Relaxed point defects in SnCNSF (Pnma)

Each is one defect in a periodic cell, named by the atoms that it adds and removes. Nearby atoms may have rearranged, and its site needn't be the most stable one. Unless it was free, the lattice is the bulk crystal's, which may come from another functional.

Sn in place of one N atom (C16F16N15S16Sn17, charge -3), relaxed in r2SCAN+rVV10:
80
Lattice="7.599 -8.5847 0 7.599 8.5847 0 0 0 11.9052" pbc="T T T"
F 8.409 -1.059 0.1
F 6.816 5.436 0.12
F 8.225 -5.372 0.297
N 5.073 3.086 0.318
N 5.136 -1.034 0.384
N 12.676 -0.889 0.462
N 5.245 -5.359 0.639
F 8.053 3.179 0.701
F 8.014 7.474 0.805
Sn 8.538 -3.029 1.01
Sn 8.497 0.937 1.082
C 4.324 -1.049 1.247
C 4.257 3.142 1.166
C 11.851 -0.981 1.298
Sn 1.131 1.173 1.393
C 11.94 3.172 1.399
Sn 8.435 5.224 1.529
S 3.221 -1.05 2.427
S 3.171 3.208 2.358
S 10.744 -1.086 2.466
S 10.762 3.11 2.487
S 6.907 -1.092 3.474
S 6.828 3.11 3.616
S 6.75 7.405 3.635
S 7.061 -5.253 3.713
C 8.12 7.613 4.513
C 8.041 -1.18 4.611
Sn 12.411 1.001 4.638
C 8.061 3.195 4.646
C 8.312 -5.391 4.719
Sn 4.816 5.314 4.737
Sn 4.754 -3.141 4.907
Sn 4.681 0.892 4.888
N 1.534 -0.795 5.089
N 9.268 -5.514 5.405
N 8.891 -1.26 5.428
N 9.002 3.265 5.357
F 11.845 -1.12 5.451
F 12.041 3.115 5.643
F 4.634 -1.103 5.755
F 4.528 3.216 5.841
F 10.66 1.001 6.034
N 6.476 0.953 6.183
F 10.809 -3.234 6.324
F 3.224 -3.352 6.363
N 6.163 5.513 6.427
N 13.589 0.807 6.495
N 6.141 -3.318 6.608
F 3.351 1.089 6.604
C 7.277 0.975 7.045
Sn 10.339 -1.075 7.087
Sn 10.385 3.194 7.087
C 6.915 -7.586 7.205
C 7.054 5.363 7.192
Sn 2.928 3.233 7.3
C 7.049 -3.212 7.359
Sn 2.844 -0.77 8.042
S 8.126 -7.32 8.231
S 8.353 1 8.243
S 8.205 5.2 8.29
S 8.226 -3.082 8.442
S 4.986 1.942 9.019
S 12.16 -3.052 9.512
C 3.982 0.579 9.519
S 11.996 0.998 9.512
S 4.165 -3.361 9.671
Sn 5.808 -0.665 10.13
C 10.945 -3.182 10.559
C 10.821 1.162 10.594
Sn 6.592 3.221 10.62
Sn 6.568 -5.35 10.786
C 3.031 -3.392 10.821
Sn 2.375 0.199 10.827
Sn 6.762 7.492 10.926
N 10.026 -3.29 11.293
F 6.927 1.095 11.434
N 9.93 1.313 11.358
F 6.961 -3.284 11.494
N 9.766 5.179 11.623
F 7 -7.52 11.653

Sn in place of one N atom (C16F16N15S16Sn17, charge +2, atomic moments summing to 0.6 μB), loosely relaxed in r2SCAN+rVV10:
80
Lattice="7.599 -8.5847 0 7.599 8.5847 0 0 0 11.9052" pbc="T T T"
F 8.276 3.235 0.12
F 8.297 -5.359 0.307
F 8.215 -1.045 0.297
F 8.238 7.469 0.365
N 5.261 -1.182 0.536
N 12.607 -1.044 0.51
N 5.339 -5.417 0.583
N 5.393 3.36 0.802
Sn 1.129 1.071 1.212
Sn 8.545 1.076 1.228
Sn 8.617 5.305 1.174
Sn 8.562 -3.259 1.304
C 4.347 -1.123 1.283
C 11.738 -1.051 1.316
C 11.988 3.183 1.288
C 4.4 3.319 1.446
S 3.142 -1.051 2.349
S 10.748 3.208 2.319
S 3.108 3.252 2.408
S 10.621 -1.057 2.464
S 7.043 -5.406 3.548
S 6.945 -1.037 3.494
S 7.041 3.285 3.51
S 7.103 7.486 3.538
C 8.082 -1.054 4.637
C 8.188 3.288 4.644
C 8.185 -5.386 4.686
Sn 4.905 -3.266 4.709
Sn 12.441 1.065 4.663
Sn 4.936 1.152 4.685
Sn 4.862 5.43 4.689
C 8.241 7.511 4.674
N 8.952 -1.072 5.433
N 9.061 3.293 5.437
N 9.056 -5.373 5.482
F 11.979 -1.055 5.508
N 1.507 -1.041 5.477
F 4.517 -1.049 5.587
F 12.05 3.22 5.55
F 4.466 3.258 5.555
F 10.82 -3.214 6.214
F 10.788 1.088 6.16
F 3.308 -3.163 6.316
F 3.318 1.077 6.279
N 6.284 -3.257 6.418
N 6.292 1.161 6.409
N 13.745 0.998 6.461
N 6.169 5.467 6.471
Sn 2.987 -1.029 7.036
Sn 10.498 -5.293 7.103
Sn 10.358 -1.029 7.092
Sn 10.439 3.184 7.116
C 7.054 -7.476 7.204
C 7.159 -3.238 7.211
C 7.158 1.133 7.211
C 7.043 5.279 7.242
S 8.262 -7.288 8.265
S 8.316 -3.215 8.335
S 8.307 1.099 8.344
S 8.196 5.04 8.346
S 11.981 -3.054 9.538
S 4.536 -3.489 9.555
S 12.056 1.005 9.55
Sn 1.399 -0.996 10.147
S 3.529 1.648 10.393
C 3.343 -3.242 10.573
Sn 13.609 -1.078 10.583
Sn 6.67 -5.43 10.729
C 10.867 -3.139 10.716
Sn 6.631 -1.113 10.729
C 10.863 1.023 10.653
Sn 6.497 3.242 10.793
C 2.453 0.806 11.179
N 9.985 5.644 11.236
N 9.972 1.029 11.418
F 7.101 -7.553 11.512
F 7.069 -3.202 11.54
F 6.98 5.368 11.506
N 10.048 -3.213 11.553
F 6.896 1.078 11.616

Sn in place of one N atom (C16F16N15S16Sn17, charge -2, atomic moments summing to 0.5 μB), loosely relaxed in r2SCAN+rVV10:
80
Lattice="7.599 -8.5847 0 7.599 8.5847 0 0 0 11.9052" pbc="T T T"
F 8.306 -1.067 0.224
N 5.153 3.266 0.159
F 8.301 -5.396 0.288
N 12.665 -1.031 0.503
F 8.082 3.171 0.547
N 5.207 -5.401 0.594
N 5.223 -0.935 0.804
F 7.9 7.446 0.811
Sn 8.547 -3.077 1.03
C 4.377 3.202 1.042
Sn 8.477 0.921 1.116
C 11.833 -1.035 1.338
Sn 1.235 1.054 1.381
C 11.913 3.152 1.365
Sn 8.448 5.202 1.397
C 4.299 -1.031 1.54
S 3.333 3.135 2.273
S 10.716 -1.048 2.502
S 10.739 3.119 2.469
S 3.071 -1.138 2.581
S 6.935 -5.281 3.627
S 6.929 -1.14 3.56
S 6.853 3.14 3.614
S 6.909 7.488 3.712
C 8.2 -5.369 4.626
C 8.087 -1.172 4.68
Sn 4.82 1.016 4.738
Sn 12.373 1.04 4.663
C 8.057 3.21 4.681
Sn 4.844 -3.261 4.751
Sn 4.791 5.32 4.76
C 8.1 7.487 4.793
N 9.171 -5.457 5.296
N 8.972 3.27 5.425
N 8.973 -1.195 5.459
N 1.424 -1.097 5.53
F 11.948 -1.099 5.572
F 11.96 3.199 5.585
F 4.464 -1.077 5.671
F 4.472 3.183 5.74
F 10.708 1.059 6.139
N 6.438 0.984 6.226
F 3.231 -3.227 6.322
F 10.82 -3.238 6.305
F 3.235 1.051 6.332
N 6.178 -3.264 6.478
N 13.591 1.041 6.474
N 6.208 5.398 6.451
C 7.265 1.004 7.066
Sn 10.377 3.149 7.141
C 6.953 -7.5 7.16
Sn 2.832 -1.106 7.223
Sn 10.364 -1.123 7.173
Sn 2.803 3.144 7.223
C 7.12 5.434 7.202
C 7.045 -3.172 7.278
S 8.205 -7.479 8.174
S 8.349 1.034 8.256
S 8.308 5.475 8.288
S 8.171 -3.055 8.416
S 4.882 1.815 8.963
S 12.125 -3.113 9.452
S 11.974 1.009 9.514
S 4.214 -3.437 9.634
C 4.028 1.02 10.182
C 10.915 -3.173 10.516
Sn 5.682 -0.571 10.486
Sn 6.687 3.265 10.496
C 10.814 1.1 10.623
Sn 2.282 0.113 10.685
Sn 6.627 -5.387 10.803
C 3.109 -3.414 10.801
Sn 14.28 -1.032 10.885
N 9.995 -3.214 11.254
F 6.924 1.135 11.427
N 9.932 1.187 11.405
F 6.941 -3.33 11.577
N 9.878 5.215 11.639
F 6.961 -7.52 11.728
F 6.957 5.396 11.726

Sn in place of one N atom (C16F16N15S16Sn17, charge -4, atomic moments summing to 0.5 μB), loosely relaxed in r2SCAN+rVV10:
80
Lattice="7.599 -8.5847 0 7.599 8.5847 0 0 0 11.9052" pbc="T T T"
F 14.268 1.048 0.112
F 8.272 -1.036 0.304
N 5.11 -0.857 0.392
N 5.056 3.101 0.367
F 8.237 3.218 0.432
N 12.906 -1.364 0.456
F 8.205 7.551 0.569
N 5.161 -5.321 0.695
F 7.992 -5.295 0.851
C 11.995 -1.232 1.191
C 4.292 -0.952 1.239
Sn 8.709 1.13 1.169
C 4.259 3.101 1.239
Sn 8.493 5.288 1.239
Sn 8.542 -3.098 1.289
C 11.856 3.313 1.446
Sn 1.142 1.001 1.69
S 10.791 -1.088 2.257
S 3.22 -1.078 2.44
S 3.203 3.112 2.456
S 10.659 3.374 2.528
S 7.024 -0.96 3.383
S 6.94 3.13 3.488
S 6.699 7.43 3.488
S 7.029 -5.289 3.791
Sn 12.29 0.953 4.426
C 8.022 7.524 4.453
C 8.062 -1.13 4.6
C 8.134 3.233 4.558
Sn 4.73 5.14 4.738
C 8.292 -5.554 4.766
Sn 4.842 -3.111 4.941
Sn 4.84 0.901 4.858
N 1.41 -0.989 5.093
F 11.706 -1.108 5.235
N 9.044 3.317 5.305
N 9.246 -5.777 5.427
N 8.828 -1.268 5.487
F 12.021 3.117 5.561
F 4.886 -1.103 5.745
F 4.638 3.162 5.769
F 10.621 1.019 6.001
F 10.755 -3.206 6.21
N 13.545 0.702 6.17
N 6.617 1.096 6.176
F 3.297 -3.315 6.381
N 6.054 5.631 6.405
F 3.476 0.971 6.471
N 6.221 -3.431 6.641
C 6.751 -7.453 6.918
Sn 10.422 -1.159 6.993
Sn 10.443 3.204 7.01
C 7.316 1.031 7.123
C 6.921 5.288 7.14
C 7.127 -3.321 7.393
Sn 2.91 2.777 7.492
S 7.731 -6.987 8.11
S 8.039 4.874 8.2
S 8.308 0.959 8.396
S 8.325 -3.204 8.457
Sn 2.062 -0.57 8.604
S 5.047 1.101 9.22
C 3.316 1.095 9.332
S 4.21 -2.75 9.458
S 12.109 1.156 9.502
S 12.017 -3.375 9.601
Sn 6.408 3.04 10.475
Sn 6.518 -0.95 10.566
C 10.906 1.16 10.556
C 10.83 -3.378 10.688
C 3.27 -3.034 10.744
Sn 6.867 7.716 10.734
Sn 1.921 1.383 10.88
Sn 6.742 -5.526 10.978
N 9.983 1.162 11.299
N 9.923 -3.378 11.447
F 7.297 5.506 11.385
F 7.051 1.075 11.604
N 10.163 5.314 11.658
F 6.946 -3.198 11.769

Sn in place of one S atom (C16F16N16S15Sn17, charge -2), loosely relaxed in r2SCAN+rVV10:
80
Lattice="7.599 -8.5847 0 7.599 8.5847 0 0 0 11.9052" pbc="T T T"
F 8.237 -5.411 0.226
F 8.244 7.56 0.213
F 8.231 -1.057 0.301
F 8.226 3.206 0.301
N 5.219 -1.086 0.519
N 5.224 3.26 0.519
N 5.303 -5.391 0.725
N 12.928 -1.02 0.739
Sn 8.601 -3.267 1.194
Sn 8.64 1.066 1.215
Sn 8.594 5.393 1.177
C 4.314 -1.095 1.278
Sn 1.026 1.059 1.272
C 4.318 3.249 1.277
C 11.946 -1.104 1.391
C 11.929 3.252 1.39
S 10.658 -1.193 2.362
S 3.122 -1.102 2.361
S 3.126 3.232 2.36
S 10.652 3.313 2.377
S 7.016 -1.004 3.426
S 7.022 3.157 3.427
S 7.066 -5.412 3.527
S 7.062 7.574 3.529
Sn 12.362 1.074 4.534
C 8.112 -1.014 4.603
C 8.115 3.155 4.607
Sn 4.825 -3.065 4.686
Sn 4.829 5.216 4.691
C 8.091 -5.49 4.772
Sn 4.773 1.076 4.785
C 8.094 7.632 4.77
N 8.938 -1.025 5.445
F 4.525 -1.083 5.482
F 12.033 -1.011 5.468
F 4.532 3.23 5.486
N 8.938 3.154 5.452
F 12.038 3.159 5.47
N 8.84 -5.543 5.684
N 1.246 -0.912 5.679
F 3.153 -3.338 6.01
F 10.753 -3.098 6.015
F 10.777 1.075 6.116
N 13.716 1.079 6.264
F 3.276 1.079 6.38
N 6.243 1.076 6.425
N 6.141 -3.235 6.485
N 6.152 5.4 6.487
Sn 10.481 -1.118 6.999
Sn 10.486 3.266 7
C 6.878 -7.513 7.156
C 7.055 -3.226 7.231
C 7.119 1.072 7.218
C 7.065 5.377 7.234
Sn 10.093 -5.565 7.498
Sn 2.501 -0.871 7.5
S 8.257 -3.203 8.306
S 8.284 1.068 8.329
S 8.268 5.34 8.307
Sn 8.283 -7.517 8.8
S 12.018 -3.289 9.501
S 4.42 -3.118 9.491
S 12.083 1.087 9.517
S 4.496 1.08 9.551
C 10.873 -3.262 10.621
C 3.29 -3.192 10.624
C 10.904 1.075 10.616
Sn 6.543 -5.487 10.665
Sn 6.609 -1.099 10.696
Sn 14.134 -0.936 10.663
C 3.414 1.071 10.745
Sn 6.604 3.246 10.689
N 9.991 -3.242 11.408
N 9.999 1.065 11.371
N 10.024 5.328 11.428
F 7.035 5.321 11.524
F 7.021 -3.17 11.561
N 2.59 1.063 11.589
F 6.992 1.074 11.618
F 6.851 -7.505 11.783

Sn in place of one S atom (C16F16N16S15Sn17, charge -1, atomic moments summing to 0.6 μB), loosely relaxed in r2SCAN+rVV10:
80
Lattice="7.599 -8.5847 0 7.599 8.5847 0 0 0 11.9052" pbc="T T T"
F 8.239 7.553 0.238
F 8.246 -5.417 0.256
F 8.197 -1.089 0.313
F 8.218 3.203 0.309
N 5.218 -1.129 0.487
N 5.215 3.262 0.506
N 5.286 -5.309 0.606
N 12.92 -1.037 0.784
Sn 8.611 -3.245 1.204
Sn 8.597 1.058 1.203
Sn 8.596 5.394 1.161
C 4.328 -1.119 1.263
Sn 1.035 1.037 1.268
C 4.317 3.252 1.272
C 11.935 3.288 1.309
C 11.928 -1.101 1.425
S 10.695 3.302 2.338
S 10.63 -1.171 2.388
S 3.155 -1.105 2.367
S 3.133 3.239 2.368
S 7.021 3.17 3.449
S 7.016 -5.387 3.544
S 6.948 -1.052 3.499
S 7.049 7.595 3.541
C 8.082 -1.046 4.641
Sn 12.315 1.09 4.562
C 8.123 3.203 4.621
Sn 4.801 -3.139 4.742
Sn 4.82 1.169 4.742
Sn 4.815 5.271 4.696
C 8.155 7.603 4.708
C 8.071 -5.478 4.763
N 1.39 -0.975 5.546
N 8.938 -1.043 5.452
F 12.014 -0.988 5.472
F 4.526 3.231 5.465
N 8.96 3.236 5.452
F 11.97 3.223 5.514
N 8.859 -5.551 5.639
F 4.404 -1.084 5.618
F 10.765 -3.104 6.045
F 10.751 1.1 6.148
F 3.167 -3.246 6.221
F 3.293 1.082 6.343
N 13.69 1.111 6.284
N 6.245 1.099 6.406
N 6.158 -3.219 6.49
N 6.15 5.409 6.467
Sn 10.463 -1.138 7.031
Sn 10.414 3.22 7.094
C 6.863 -7.489 7.163
C 7.079 -3.232 7.23
Sn 2.773 -0.999 7.239
C 7.114 1.086 7.206
C 7.054 5.4 7.227
Sn 10.151 -5.575 7.434
S 8.29 -3.236 8.295
S 8.264 1.066 8.332
S 8.24 5.392 8.32
Sn 8.316 -7.607 8.793
S 12.01 -3.311 9.496
S 4.444 -3.185 9.479
S 12.068 1.098 9.548
S 4.51 1.088 9.552
C 10.881 -3.267 10.637
C 3.294 -3.21 10.604
C 10.874 1.063 10.632
Sn 6.593 -5.44 10.712
Sn 6.613 -1.094 10.677
Sn 14.098 -0.958 10.701
C 3.407 1.065 10.729
Sn 6.605 3.258 10.679
N 10.013 -3.239 11.439
N 9.966 1.039 11.384
N 10.02 5.348 11.399
F 7.041 -3.241 11.499
N 2.556 1.051 11.547
F 7.034 5.338 11.532
F 6.976 1.054 11.609
F 6.853 -7.499 11.792
